Relaxed structures from a DFT study of gaseous SeMe(NHMe); name: methyl(methylamido)selenium

They can include metastable forms and fragments. An ion may have rearranged or come apart. Learned potentials proposed many of the starting structures.

The neutral form of SeMe(NHMe) (2 C, 7 H, 1 N and 1 Se atoms, singlet), relaxed in ωB97X-D3(BJ):
11
pbc="F F F"
Se 0.719 -1.422 0.339
C 0.199 -0.216 1.775
H 0.512 0.806 1.567
H 0.712 -0.568 2.672
H -0.877 -0.262 1.939
C 0.004 0.583 -1.483
N -0.265 -0.787 -1.068
H -0.574 0.803 -2.385
H 1.064 0.676 -1.724
H -0.243 1.338 -0.724
H -1.251 -0.949 -0.909

The cation of SeMe(NHMe) (2 C, 7 H, 1 N and 1 Se atoms, charge +1, doublet), relaxed in ωB97X-D3(BJ):
11
pbc="F F F"
Se 0.105 -0.404 1.184
C 1.285 -1.711 0.41
H 1.622 -2.333 1.24
H 2.136 -1.204 -0.045
H 0.732 -2.315 -0.309
C -1.237 1.615 -0.264
N -0.323 0.475 -0.274
H -0.722 2.496 -0.651
H -1.568 1.81 0.756
H -2.104 1.391 -0.889
H 0.073 0.181 -1.16

The anion of SeMe(NHMe) (2 C, 7 H, 1 N and 1 Se atoms, charge -1, doublet), relaxed in ωB97X-D3(BJ):
11
pbc="F F F"
Se 1.088 -1.911 0.494
C 0.21 -0.691 1.767
H -0.797 -0.43 1.428
H 0.784 0.233 1.882
H 0.122 -1.161 2.75
C -0.125 1.01 -1.448
N -1.05 -0.066 -1.653
H -0.385 1.887 -2.052
H 0.906 0.69 -1.655
H -0.116 1.298 -0.384
H -0.638 -0.859 -1.129
